Relaxed point defects in CaB2C4 (Amm2)

Each is one defect in a periodic cell, named by the atoms that it adds and removes. Nearby atoms may have rearranged, and its site needn't be the most stable one. Unless it was free, the lattice is the bulk crystal's, which may come from another functional.

One C vacancy (B24C47Ca12, charge -1, atomic moments summing to 0.4 μB), loosely relaxed in r2SCAN+rVV10:
83
Lattice="-4.3672 0 9.1138 -4.3672 7.9189 -4.5569 -4.3672 -7.9189 -4.5569" pbc="T T T"
C -6.567 0.271 -6.25
C -6.532 -2.59 -6.163
C -6.579 2.799 -5.942
B -6.566 -1.17 -5.499
C -6.547 -3.872 -5.399
B -6.565 1.441 -5.249
C -6.559 4.043 -5.248
Ca -4.371 0.024 -4.503
Ca -4.483 -7.88 -4.359
Ca -8.758 0.098 -4.403
C -6.552 -3.892 -3.93
C -6.559 -1.179 -3.876
C -6.548 4.029 -3.795
C -6.534 1.318 -3.737
B -6.562 -5.239 -3.111
B -6.558 -2.561 -3.142
C -6.535 0.038 -3.056
B -6.523 2.676 -3.031
B -6.575 5.355 -3.008
C -10.914 0.14 -2.863
Ca -8.727 -3.961 -2.267
Ca -4.377 -3.923 -2.173
Ca -8.732 3.915 -2.19
Ca -4.363 4.038 -2.21
C -6.56 -2.663 -1.556
C -6.5 0.005 -1.593
C -2.218 0.024 -1.583
C -6.57 -5.187 -1.541
C -2.183 -2.66 -1.482
C -6.513 2.716 -1.494
C -2.2 2.747 -1.54
C -6.558 5.269 -1.447
B -10.915 0.929 -1.245
B -6.58 -6.554 -0.793
C -6.567 -3.93 -0.81
B -10.954 -1.814 -0.764
B -6.5 -1.33 -0.802
B -2.209 -1.295 -0.774
B -6.499 1.334 -0.794
B -2.224 1.378 -0.804
C -6.541 3.972 -0.767
B -6.554 6.644 -0.706
Ca -4.356 0.011 0.05
Ca -8.596 -0.05 0.148
C -10.904 0.277 0.279
C -10.911 -1.189 0.475
C -6.554 -3.945 0.66
C -6.56 3.946 0.671
C -6.563 -6.617 0.768
C -6.471 -1.293 0.774
C -2.238 -1.222 0.794
C -6.487 1.235 0.766
C -2.246 1.304 0.764
C -6.537 6.732 0.9
B -6.551 -5.27 1.44
B -10.898 -2.553 1.375
B -6.569 5.276 1.424
B -6.527 -2.658 1.498
C -6.47 -0.037 1.511
C -2.257 0.04 1.53
C -10.921 0.982 1.512
B -6.539 2.59 1.465
B -10.949 2.559 1.646
Ca -8.719 -4.006 2.336
Ca -8.766 3.891 2.351
C -6.582 5.024 2.919
C -6.546 -5.387 3.014
C -6.508 -0.079 2.972
C -2.219 0.034 2.991
C -6.538 2.587 3.019
C -6.54 -2.81 3.076
C -6.557 3.821 3.737
C -6.553 -4.119 3.807
B -6.534 -1.417 3.782
B -6.525 1.247 3.762
Ca -4.341 -0.002 4.738
C -6.549 3.961 5.191
C -6.567 -4.087 5.284
C -6.561 -1.307 5.344
C -6.556 1.243 5.32
B -6.565 2.634 6.023
B -6.557 -2.682 6.06
C -6.567 -0.02 6.073

One interstitial Ca atom (B24C48Ca13, charge +2), loosely relaxed in r2SCAN+rVV10:
85
Lattice="-4.3672 0 9.1138 -4.3672 7.9189 -4.5569 -4.3672 -7.9189 -4.5569" pbc="T T T"
Ca -8.732 1.269 -6.783
C -6.602 -0.001 -6.123
C -6.556 -2.689 -6.048
C -6.647 2.71 -6.048
C -6.552 -3.952 -5.316
B -6.549 -1.329 -5.321
B -6.569 1.332 -5.307
C -6.563 3.971 -5.309
C -6.574 -3.946 -3.856
Ca -8.721 -0.23 -3.865
C -6.561 3.964 -3.854
C -6.45 -1.26 -3.761
C -6.494 1.265 -3.76
B -6.493 -5.264 -3.06
B -6.613 -2.618 -3.054
B -6.541 2.634 -3.05
B -6.549 5.295 -3.053
C -11.006 0.001 -3.031
C -6.433 0.008 -3.02
Ca -4.362 -3.437 -2.215
Ca -8.732 3.969 -2.209
Ca -4.366 3.961 -2.189
C -10.867 -0.002 -1.579
C -6.52 0.008 -1.568
C -2.248 0.005 -1.584
C -6.442 -5.208 -1.492
C -6.623 -2.683 -1.489
C -2.114 -2.686 -1.494
C -6.55 2.705 -1.492
C -2.176 2.704 -1.494
C -6.543 5.228 -1.493
B -6.532 -6.588 -0.752
C -6.532 -3.944 -0.754
B -10.83 -1.341 -0.78
B -6.57 -1.319 -0.766
B -2.245 -1.329 -0.782
B -10.938 1.339 -0.783
B -6.548 1.343 -0.774
B -2.155 1.34 -0.785
C -6.554 3.966 -0.755
B -6.537 6.587 -0.768
Ca -4.357 0.09 0.134
Ca -8.739 0.055 0.18
C -6.542 -3.955 0.701
C -6.551 3.962 0.703
C -6.599 -6.656 0.793
C -10.914 -1.265 0.781
C -6.55 -1.256 0.789
C -2.179 -1.262 0.778
C -11.025 1.266 0.775
C -6.554 1.271 0.787
C -2.063 1.266 0.772
C -6.639 6.654 0.79
B -6.555 -5.287 1.503
B -10.917 -2.627 1.505
B -6.551 -2.623 1.5
C -10.984 -0.009 1.512
C -6.545 0.006 1.523
C -2.113 -0.007 1.508
B -6.548 2.633 1.501
B -10.974 2.655 1.495
B -6.571 5.288 1.506
Ca -8.733 -3.963 2.356
Ca -8.732 3.874 2.363
Ca -4.363 3.872 2.409
C -6.548 0.004 2.978
C -2.124 -0.001 2.988
C -6.553 -5.217 3.063
C -6.548 -2.694 3.06
C -6.555 2.7 3.066
C -6.537 5.22 3.064
C -6.544 -3.953 3.797
B -6.551 -1.332 3.774
B -6.545 1.338 3.779
C -6.553 3.961 3.805
Ca -8.726 7.621 4.155
Ca -4.382 -0.01 4.541
Ca -8.707 0.045 4.562
C -6.53 -3.945 5.256
C -6.54 -1.256 5.336
C -6.543 1.269 5.339
C -6.549 3.963 5.262
B -6.466 -2.614 6.05
C -6.563 0.009 6.071
B -6.551 2.632 6.059

One interstitial B atom (B25C48Ca12, charge +1), loosely relaxed in r2SCAN+rVV10:
85
Lattice="-4.3672 0 9.1138 -4.3672 7.9189 -4.5569 -4.3672 -7.9189 -4.5569" pbc="T T T"
Ca -8.686 0.044 -8.883
C -6.523 -2.702 -6.063
C -6.451 -0.007 -6.146
C -6.449 2.693 -6.056
C -6.532 -3.96 -5.33
B -6.518 -1.337 -5.344
B -6.453 1.329 -5.347
C -6.504 3.954 -5.327
Ca -8.694 0.116 -4.611
Ca -4.339 -0.031 -4.485
C -6.57 -3.956 -3.873
C -6.521 3.951 -3.865
C -6.549 -1.272 -3.786
C -6.506 1.256 -3.785
B -6.704 -5.262 -3.084
B -6.54 -2.635 -3.067
C -6.541 -0.008 -3.054
B -6.521 2.622 -3.069
B -6.541 5.275 -3.062
C -10.889 -0.007 -3.039
B -5.584 -6.484 -2.229
Ca -4.318 -4.096 -2.222
Ca -8.774 -3.858 -2.181
Ca -4.34 3.944 -2.223
Ca -8.707 3.95 -2.198
C -10.894 0.002 -1.585
C -6.55 -0.005 -1.593
C -2.156 0.002 -1.567
C -6.682 -5.244 -1.516
C -6.517 -2.709 -1.506
C -2.172 -2.7 -1.503
C -6.526 2.697 -1.506
C -2.138 2.691 -1.5
C -6.52 5.23 -1.503
C -6.528 -3.957 -0.773
B -10.908 -1.327 -0.782
B -6.539 -1.339 -0.79
B -2.167 -1.338 -0.789
B -10.874 1.332 -0.787
B -6.54 1.331 -0.789
B -2.13 1.336 -0.785
C -6.522 3.959 -0.767
B -6.507 6.583 -0.769
B -6.709 -6.592 -0.75
Ca -8.694 -0.012 0.038
Ca -4.394 -0.019 -0.033
C -6.519 -3.971 0.679
C -6.534 3.963 0.691
C -6.566 -6.667 0.781
C -10.865 -1.265 0.778
C -6.525 -1.27 0.772
C -2.217 -1.286 0.77
C -2.229 1.246 0.805
C -10.813 1.263 0.775
C -6.524 1.262 0.774
C -6.501 6.656 0.776
B -6.538 -5.297 1.488
B -10.889 -2.632 1.488
B -6.515 -2.634 1.485
C -2.328 -0.056 1.49
C -10.818 0.001 1.514
C -6.524 -0.001 1.51
B -10.826 2.622 1.491
B -6.53 2.628 1.494
B -6.544 5.292 1.496
Ca -8.703 -3.951 2.336
Ca -8.705 3.992 2.339
C -6.522 -5.225 3.046
C -6.524 -2.702 3.048
C -6.525 -0.009 2.971
C -2.265 0.004 2.952
C -6.539 2.69 3.056
C -6.563 5.227 3.06
C -6.523 -3.963 3.787
B -6.539 -1.339 3.772
B -6.531 1.323 3.771
C -6.555 3.955 3.79
Ca -4.391 -0.079 4.709
C -6.515 -3.966 5.246
C -6.532 3.954 5.25
C -6.556 -1.269 5.341
C -6.537 1.255 5.338
B -6.52 2.62 6.048
B -6.542 -2.636 6.051
C -6.549 -0.003 6.081

One interstitial B atom (B25C48Ca12, charge +3), loosely relaxed in r2SCAN+rVV10:
85
Lattice="-4.3672 0 9.1138 -4.3672 7.9189 -4.5569 -4.3672 -7.9189 -4.5569" pbc="T T T"
C -6.532 -2.7 -6.062
C -6.561 -0.004 -6.142
C -6.57 2.701 -6.059
C -6.536 -3.95 -5.338
B -6.539 -1.334 -5.341
B -6.551 1.329 -5.341
C -6.544 3.957 -5.327
Ca -8.675 0.021 -4.368
C -6.581 -3.937 -3.881
C -6.541 3.951 -3.864
C -6.512 -1.264 -3.782
C -6.515 1.258 -3.779
B -6.629 -5.227 -3.116
B -6.551 -2.619 -3.068
B -6.529 2.621 -3.064
B -6.54 5.263 -3.063
C -10.904 -0.018 -3.028
C -6.501 -0.001 -3.043
Ca -4.314 -3.843 -2.268
B -5.866 -6.497 -2.231
Ca -8.766 -3.856 -2.151
Ca -8.711 3.947 -2.17
Ca -4.338 3.921 -2.233
C -10.887 -0.009 -1.584
C -6.533 0 -1.587
C -2.144 0.001 -1.576
C -6.548 -5.226 -1.508
C -6.524 -2.702 -1.505
C -2.158 -2.698 -1.515
C -6.525 2.7 -1.504
C -2.133 2.697 -1.503
C -6.505 5.227 -1.506
C -6.489 -3.937 -0.756
B -10.879 -1.344 -0.785
B -6.533 -1.333 -0.788
B -2.179 -1.343 -0.814
B -10.905 1.328 -0.784
B -6.542 1.336 -0.787
B -2.075 1.345 -0.808
C -6.516 3.959 -0.762
B -6.444 6.568 -0.761
B -6.653 -6.592 -0.698
Ca -4.38 0.045 -0.033
Ca -8.711 0.019 0.088
C -6.51 -3.969 0.688
C -6.527 3.958 0.694
C -6.58 -6.671 0.803
C -10.88 -1.272 0.781
C -6.512 -1.271 0.772
C -2.206 -1.302 0.75
C -2.079 1.233 0.788
C -10.923 1.257 0.776
C -6.521 1.26 0.777
C -6.501 6.651 0.779
B -6.54 -5.294 1.501
B -10.89 -2.635 1.49
B -6.511 -2.629 1.492
C -2.237 -0.095 1.463
C -10.905 -0.008 1.515
C -6.51 -0.004 1.511
B -10.928 2.624 1.488
B -6.518 2.624 1.493
B -6.549 5.284 1.494
Ca -8.707 -3.94 2.338
Ca -8.726 3.916 2.335
C -2.095 0 2.944
C -6.508 -0.007 2.969
C -6.535 -5.229 3.052
C -6.528 -2.703 3.051
C -6.521 2.692 3.058
C -6.573 5.219 3.057
C -6.532 -3.962 3.787
B -6.546 -1.339 3.767
B -6.502 1.325 3.771
C -6.555 3.951 3.795
Ca -8.713 0.025 4.576
Ca -8.67 7.803 4.581
Ca -4.387 -0.137 4.695
C -6.539 -3.964 5.241
C -6.567 -1.265 5.334
C -6.52 1.258 5.336
C -6.531 3.954 5.252
B -6.522 -2.629 6.037
B -6.512 2.621 6.045
C -6.549 0.002 6.072

One interstitial B atom (B25C48Ca12, charge -1), loosely relaxed in r2SCAN+rVV10:
85
Lattice="-4.3672 0 9.1138 -4.3672 7.9189 -4.5569 -4.3672 -7.9189 -4.5569" pbc="T T T"
C -6.533 -2.712 -6.056
C -6.449 -0.007 -6.138
C -6.376 2.695 -6.061
C -6.521 -3.977 -5.322
B -6.499 -1.337 -5.348
B -6.417 1.332 -5.346
C -6.444 3.955 -5.333
Ca -4.314 -0.033 -4.495
Ca -8.679 0.123 -4.491
Ca -4.436 -7.739 -4.16
C -6.433 -3.992 -3.859
C -6.495 3.962 -3.868
C -6.497 -1.279 -3.79
C -6.462 1.256 -3.783
B -6.519 -5.349 -3.087
B -6.461 -2.649 -3.074
C -6.515 -0.012 -3.056
B -6.512 2.626 -3.073
B -6.556 5.294 -3.083
C -10.907 0 -3.034
Ca -8.711 -3.961 -2.304
Ca -8.72 3.946 -2.215
Ca -4.346 3.968 -2.222
Ca -4.294 -4.112 -2.078
B -5.386 -6.38 -1.798
C -10.945 -0.004 -1.577
C -6.603 -0.007 -1.599
C -2.248 -0.017 -1.61
C -6.66 -5.246 -1.494
C -6.53 -2.712 -1.516
C -2.137 -2.71 -1.52
C -6.549 2.703 -1.513
C -2.188 2.68 -1.516
C -6.519 5.247 -1.517
C -6.568 -3.953 -0.774
B -10.955 -1.331 -0.784
B -6.61 -1.347 -0.803
B -2.223 -1.344 -0.815
B -10.928 1.32 -0.777
B -6.593 1.332 -0.798
B -2.31 1.311 -0.824
C -6.531 3.972 -0.774
B -6.411 6.617 -0.804
B -6.687 -6.567 -0.706
Ca -4.471 -0.082 -0.069
Ca -8.755 -0.034 0.062
C -6.578 -3.97 0.68
C -2.318 -1.27 0.745
C -2.44 1.231 0.721
C -6.517 3.961 0.68
C -6.62 -6.67 0.819
C -10.935 -1.265 0.776
C -6.595 -1.276 0.76
C -10.848 1.256 0.782
C -6.575 1.255 0.763
C -6.466 6.664 0.751
C -2.372 -0.015 1.439
B -6.584 -5.291 1.5
B -10.912 -2.634 1.488
B -6.559 -2.637 1.482
C -10.86 -0.007 1.515
C -6.566 -0.009 1.497
B -10.795 2.621 1.491
B -6.534 2.621 1.48
B -6.497 5.302 1.472
Ca -8.661 4.023 2.345
Ca -8.73 -3.954 2.368
C -2.024 0.066 2.89
C -6.526 -2.707 3.043
C -6.524 -0.007 2.956
C -6.503 2.691 3.036
C -6.509 5.224 3.041
C -6.549 -5.231 3.056
C -6.521 -3.967 3.785
B -6.521 -1.34 3.753
B -6.504 1.326 3.754
C -6.499 3.963 3.774
Ca -4.345 -0.085 4.651
C -6.482 -3.972 5.245
C -6.52 3.956 5.24
C -6.518 -1.276 5.314
C -6.514 1.253 5.316
B -6.515 -2.641 6.037
C -6.537 -0.011 6.047
B -6.524 2.622 6.034

One interstitial B atom (B25C48Ca12, charge +2, atomic moments summing to 0.5 μB), loosely relaxed in r2SCAN+rVV10:
85
Lattice="-4.3672 0 9.1138 -4.3672 7.9189 -4.5569 -4.3672 -7.9189 -4.5569" pbc="T T T"
Ca -8.675 -0.066 -9.031
C -6.528 -2.701 -6.061
C -6.52 -0.002 -6.143
C -6.525 2.699 -6.06
C -6.527 -3.955 -5.331
B -6.535 -1.335 -5.344
B -6.511 1.333 -5.345
C -6.532 3.955 -5.322
Ca -8.684 0.045 -4.455
Ca -4.344 0.001 -4.514
C -6.571 -3.948 -3.875
C -6.532 3.95 -3.861
C -6.532 -1.265 -3.784
C -6.513 1.258 -3.782
B -6.677 -5.249 -3.098
B -6.544 -2.625 -3.07
B -6.524 2.622 -3.063
B -6.539 5.27 -3.06
C -10.896 -0.009 -3.034
C -6.519 -0.002 -3.046
B -5.713 -6.487 -2.23
Ca -8.77 -3.867 -2.164
Ca -4.319 -3.938 -2.247
Ca -4.336 3.933 -2.223
Ca -8.707 3.951 -2.183
C -10.892 -0.006 -1.584
C -6.54 -0.005 -1.588
C -2.146 0 -1.573
C -6.618 -5.234 -1.515
C -6.519 -2.707 -1.508
C -2.168 -2.701 -1.508
C -6.524 2.7 -1.502
C -2.129 2.695 -1.5
C -6.509 5.23 -1.503
C -6.502 -3.945 -0.763
B -10.892 -1.339 -0.785
B -6.532 -1.338 -0.787
B -2.172 -1.341 -0.801
B -10.896 1.329 -0.788
B -6.539 1.333 -0.788
B -2.09 1.34 -0.798
C -6.517 3.96 -0.762
B -6.465 6.578 -0.766
B -6.682 -6.589 -0.73
Ca -4.383 0.018 -0.03
Ca -8.705 0.004 0.067
C -6.512 -3.971 0.684
C -6.532 3.96 0.695
C -6.568 -6.667 0.789
C -10.874 -1.269 0.777
C -6.515 -1.271 0.772
C -2.207 -1.295 0.76
C -2.148 1.239 0.797
C -10.883 1.258 0.775
C -6.52 1.26 0.774
C -6.5 6.657 0.777
B -6.537 -5.296 1.495
B -10.892 -2.633 1.49
B -6.511 -2.632 1.489
C -2.272 -0.076 1.477
C -10.872 -0.004 1.515
C -6.512 -0.003 1.51
B -10.887 2.622 1.487
B -6.526 2.624 1.493
B -6.549 5.289 1.492
Ca -8.705 -3.947 2.337
Ca -8.721 3.941 2.336
C -2.176 0.006 2.948
C -6.529 -5.228 3.049
C -6.523 -2.703 3.05
C -6.516 -0.007 2.97
C -6.533 2.693 3.056
C -6.568 5.22 3.055
C -6.528 -3.964 3.788
B -6.544 -1.339 3.768
B -6.516 1.326 3.77
C -6.556 3.954 3.794
Ca -4.387 -0.101 4.696
C -6.533 -3.963 5.245
C -6.561 -1.265 5.336
C -6.527 1.258 5.335
C -6.532 3.954 5.253
B -6.54 -2.63 6.045
B -6.514 2.621 6.049
C -6.547 0.001 6.075

One interstitial C atom (B24C49Ca12, charge +2), loosely relaxed in r2SCAN+rVV10:
85
Lattice="-4.3672 0 9.1138 -4.3672 7.9189 -4.5569 -4.3672 -7.9189 -4.5569" pbc="T T T"
Ca -8.772 0.004 -9.002
C -7.235 0.003 -6.21
C -6.549 -2.694 -6.084
C -6.554 2.701 -6.087
B -6.55 1.352 -5.352
C -6.547 -3.953 -5.343
B -6.551 -1.345 -5.35
C -6.55 3.96 -5.346
Ca -8.813 0.004 -4.322
Ca -4.262 0.008 -4.342
C -6.555 -3.951 -3.882
C -6.553 3.954 -3.884
C -6.54 -1.249 -3.799
C -6.54 1.253 -3.8
B -6.561 -5.288 -3.079
B -6.558 -2.621 -3.085
C -6.546 0.003 -3.053
B -6.555 2.626 -3.084
B -6.555 5.29 -3.08
C -10.981 0.003 -3.047
Ca -8.741 -3.961 -2.213
Ca -4.378 -3.945 -2.216
Ca -4.377 3.948 -2.218
Ca -8.739 3.964 -2.218
C -10.949 0.002 -1.593
C -6.566 0.002 -1.603
C -2.154 0.004 -1.596
C -6.555 -5.216 -1.518
C -6.561 -2.688 -1.522
C -2.179 -2.696 -1.524
C -6.558 2.694 -1.522
C -2.176 2.704 -1.522
C -6.551 5.22 -1.519
B -6.564 -6.58 -0.799
C -6.556 -3.952 -0.784
B -10.93 -1.339 -0.809
B -6.56 -1.329 -0.8
B -2.178 -1.332 -0.802
B -10.933 1.344 -0.811
B -6.558 1.334 -0.801
B -2.178 1.34 -0.8
C -6.555 3.958 -0.783
B -6.566 6.584 -0.798
Ca -4.36 0.004 0.026
Ca -8.717 0.003 0.203
C -6.55 -3.951 0.674
C -10.938 -1.288 0.741
C -10.939 1.293 0.738
C -6.552 3.956 0.676
C -6.597 -6.649 0.768
C -6.531 -1.259 0.761
C -2.201 -1.264 0.762
C -6.532 1.264 0.759
C -2.202 1.265 0.764
C -6.596 6.655 0.768
B -6.557 -5.282 1.474
B -10.927 -2.639 1.466
B -6.543 -2.622 1.476
C -10.945 0.002 1.458
C -6.514 0.003 1.504
C -2.208 0.001 1.503
B -10.93 2.644 1.463
B -6.546 2.626 1.476
B -6.559 5.289 1.473
Ca -8.718 -3.975 2.316
Ca -8.723 3.975 2.32
C -10.2 0.004 2.881
C -6.551 -5.212 3.033
C -6.548 -2.692 3.038
C -6.507 0.002 2.958
C -2.2 0.002 2.965
C -6.55 2.698 3.039
C -6.556 5.218 3.033
C -6.554 -3.955 3.772
B -6.521 -1.333 3.757
B -6.521 1.337 3.756
C -6.555 3.961 3.772
Ca -4.361 0.003 4.564
C -6.556 -3.951 5.231
C -6.554 3.958 5.231
C -6.485 -1.258 5.321
C -6.484 1.268 5.32
B -6.536 -2.62 6.032
B -6.536 2.629 6.034
C -6.472 0.005 6.062

One interstitial C atom (B24C49Ca12, charge -2), loosely relaxed in r2SCAN+rVV10:
85
Lattice="-4.3672 0 9.1138 -4.3672 7.9189 -4.5569 -4.3672 -7.9189 -4.5569" pbc="T T T"
Ca -8.706 0.001 -8.88
C -7.301 0 -6.218
C -6.558 -2.707 -6.098
C -6.557 2.711 -6.094
C -6.554 -3.94 -5.356
B -6.553 -1.281 -5.418
B -6.554 1.284 -5.42
C -6.554 3.946 -5.354
Ca -8.765 0.001 -4.352
Ca -4.327 0.003 -4.376
C -6.554 -3.954 -3.88
C -6.555 3.958 -3.878
C -6.536 -1.246 -3.803
C -6.537 1.25 -3.806
B -6.566 -5.281 -3.086
B -6.547 -2.611 -3.094
C -6.546 0.002 -3.059
B -6.541 2.614 -3.095
B -6.564 5.286 -3.086
C -10.964 0.002 -3.044
Ca -4.367 -3.985 -2.236
Ca -8.731 -3.93 -2.235
Ca -8.731 3.939 -2.233
Ca -4.368 3.988 -2.238
C -10.947 0.006 -1.595
C -6.569 0.001 -1.597
C -2.151 0.002 -1.593
C -6.565 -5.216 -1.519
C -6.551 -2.687 -1.525
C -2.177 -2.694 -1.524
C -6.552 2.693 -1.525
C -2.176 2.699 -1.525
C -6.565 5.223 -1.519
B -6.571 -6.584 -0.797
C -6.556 -3.952 -0.787
B -10.941 -1.335 -0.797
B -6.571 -1.325 -0.799
B -2.162 -1.331 -0.795
B -10.937 1.345 -0.795
B -6.57 1.329 -0.802
B -2.167 1.336 -0.798
C -6.559 3.958 -0.788
B -6.575 6.591 -0.798
Ca -4.363 0.003 0.039
Ca -8.784 0.009 0.262
C -6.556 -3.949 0.677
C -10.931 -1.301 0.743
C -10.934 1.307 0.743
C -6.555 3.956 0.676
C -6.587 -6.649 0.764
C -6.534 -1.254 0.762
C -2.208 -1.256 0.765
C -6.532 1.262 0.759
C -2.206 1.263 0.763
C -6.586 6.654 0.763
B -6.574 -5.282 1.475
B -10.935 -2.644 1.457
B -6.53 -2.618 1.475
C -10.935 0.002 1.537
C -6.511 0.005 1.501
C -2.222 0.004 1.502
B -10.93 2.648 1.46
B -6.534 2.625 1.474
B -6.57 5.289 1.476
Ca -8.734 -3.902 2.349
Ca -8.735 3.902 2.351
C -10.146 0 2.875
C -6.562 -5.209 3.035
C -6.523 -2.686 3.03
C -6.488 0.001 2.961
C -2.23 0.004 2.964
C -6.523 2.69 3.03
C -6.561 5.217 3.037
C -6.542 -3.945 3.771
B -6.507 -1.325 3.755
B -6.508 1.327 3.753
C -6.544 3.951 3.767
Ca -4.346 0.002 4.622
C -6.548 -3.939 5.227
C -6.548 3.944 5.224
C -6.5 -1.254 5.316
C -6.5 1.26 5.314
B -6.533 -2.616 6.033
B -6.53 2.622 6.032
C -6.494 0.004 6.061

One interstitial C atom (B24C49Ca12, charge +1, atomic moments summing to 0.5 μB), loosely relaxed in r2SCAN+rVV10:
85
Lattice="-4.3672 0 9.1138 -4.3672 7.9189 -4.5569 -4.3672 -7.9189 -4.5569" pbc="T T T"
Ca -8.739 0.002 -8.975
C -7.254 0.004 -6.225
C -6.548 -2.689 -6.085
C -6.549 2.694 -6.086
B -6.548 -1.332 -5.354
B -6.548 1.336 -5.355
C -6.548 -3.95 -5.346
C -6.548 3.955 -5.347
Ca -8.814 0.008 -4.336
Ca -4.275 0.006 -4.348
C -6.554 -3.948 -3.884
C -6.554 3.954 -3.885
C -6.547 -1.247 -3.799
C -6.546 1.252 -3.798
B -6.557 -5.284 -3.081
B -6.557 -2.618 -3.083
C -10.984 0.003 -3.053
C -6.55 0.003 -3.05
B -6.555 2.624 -3.084
B -6.556 5.289 -3.081
Ca -8.742 -3.952 -2.212
Ca -4.373 -3.959 -2.22
Ca -8.741 3.96 -2.216
Ca -4.372 3.961 -2.223
C -10.947 0.003 -1.602
C -6.562 0.002 -1.598
C -2.149 0.003 -1.595
C -6.557 -5.215 -1.519
C -6.554 -2.686 -1.521
C -2.176 -2.698 -1.519
C -6.554 2.691 -1.522
C -2.175 2.703 -1.519
C -6.556 5.219 -1.519
B -6.573 -6.582 -0.802
C -6.554 -3.951 -0.785
B -10.929 -1.335 -0.808
B -6.559 -1.326 -0.796
B -2.171 -1.331 -0.799
B -10.93 1.341 -0.807
B -6.559 1.332 -0.796
B -2.171 1.337 -0.799
C -6.554 3.956 -0.785
B -6.573 6.587 -0.802
Ca -4.363 0.003 0.05
Ca -8.736 0.001 0.183
C -6.55 -3.952 0.675
C -10.927 -1.293 0.734
C -10.928 1.297 0.735
C -6.55 3.957 0.675
C -6.602 -6.649 0.763
C -6.536 -1.26 0.764
C -2.196 -1.263 0.762
C -6.536 1.264 0.764
C -2.195 1.268 0.763
C -6.6 6.654 0.762
B -6.562 -5.283 1.473
B -10.924 -2.636 1.46
B -6.544 -2.622 1.478
C -10.93 0.002 1.485
C -6.521 0.002 1.504
C -2.206 0.002 1.499
B -10.925 2.642 1.46
B -6.544 2.627 1.478
B -6.561 5.289 1.473
Ca -8.722 -3.962 2.313
Ca -8.723 3.963 2.319
C -10.195 0.004 2.88
C -6.556 -5.213 3.033
C -6.548 -2.69 3.039
C -6.51 0.002 2.961
C -2.21 0.003 2.96
C -6.547 2.695 3.039
C -6.557 5.218 3.034
C -6.554 -3.954 3.772
B -6.523 -1.329 3.757
B -6.523 1.334 3.757
C -6.554 3.96 3.772
Ca -4.361 0.004 4.571
C -6.555 -3.949 5.231
C -6.555 3.955 5.231
C -6.49 -1.26 5.323
C -6.49 1.266 5.323
B -6.536 -2.622 6.035
B -6.536 2.629 6.035
C -6.476 0.003 6.062

Ca in place of one B atom (B23C48Ca13, charge +1, atomic moments summing to 1.3 μB), loosely relaxed in r2SCAN+rVV10:
84
Lattice="-4.3672 0 9.1138 -4.3672 7.9189 -4.5569 -4.3672 -7.9189 -4.5569" pbc="T T T"
Ca -8.606 1.394 -6.655
C -6.525 -2.723 -6.053
C -6.812 -0.12 -6.149
C -6.674 2.837 -6.12
C -6.526 -3.976 -5.312
B -6.582 -1.369 -5.314
C -6.541 3.994 -5.319
Ca -4.52 0.216 -4.716
Ca -8.684 -0.219 -4.032
C -6.564 -3.966 -3.852
C -6.54 3.968 -3.86
C -6.458 -1.291 -3.754
C -6.534 1.224 -3.651
B -6.459 -5.279 -3.055
B -6.543 2.626 -3.077
B -6.521 5.291 -3.057
B -6.614 -2.639 -3.05
C -10.963 -0.014 -3.03
C -6.454 -0.021 -3
Ca -4.342 -3.342 -2.278
Ca -8.716 -4.05 -2.152
Ca -8.71 3.957 -2.223
Ca -4.344 3.951 -2.198
C -10.862 -0.016 -1.577
C -2.236 0.004 -1.584
C -6.447 -5.221 -1.489
C -6.61 -2.704 -1.482
C -2.069 -2.659 -1.508
C -6.499 -0.017 -1.538
C -6.53 2.689 -1.499
C -2.153 2.685 -1.496
C -6.525 5.217 -1.495
B -6.525 -6.599 -0.753
B -10.805 -1.357 -0.784
B -6.548 -1.342 -0.754
B -2.208 -1.318 -0.779
B -10.93 1.324 -0.778
B -6.526 1.327 -0.772
B -2.125 1.328 -0.781
C -6.532 3.953 -0.761
B -6.532 6.578 -0.77
C -6.516 -3.96 -0.749
Ca -8.736 0.047 0.145
Ca -4.331 0.087 0.16
C -6.519 -3.966 0.709
C -6.53 3.948 0.699
C -6.58 -6.672 0.792
C -10.86 -1.296 0.773
C -6.535 -1.268 0.795
C -2.146 -1.262 0.78
C -11.037 1.247 0.779
C -6.54 1.258 0.786
C -2.019 1.258 0.78
C -6.604 6.64 0.788
B -6.53 -5.302 1.504
B -10.877 -2.649 1.498
B -6.537 -2.633 1.506
C -11.017 -0.041 1.531
C -6.543 -0.005 1.523
C -2.071 -0.009 1.518
B -10.946 2.645 1.48
B -6.534 2.62 1.498
B -6.543 5.274 1.502
Ca -8.71 -3.984 2.359
Ca -8.705 3.897 2.356
C -6.578 -0.002 2.979
C -2.111 -0.007 2.991
C -6.522 -5.229 3.062
C -6.541 -2.7 3.062
C -6.543 2.687 3.06
C -6.511 5.203 3.06
C -6.51 -3.959 3.792
B -6.607 -1.332 3.776
B -6.561 1.327 3.777
C -6.53 3.945 3.802
Ca -8.696 7.637 4.274
Ca -4.4 -0.035 4.599
C -6.47 -3.943 5.247
C -6.61 -1.256 5.33
C -6.597 1.258 5.334
C -6.521 3.942 5.258
B -6.435 -2.605 6.04
C -6.633 0.003 6.067
B -6.544 2.615 6.056
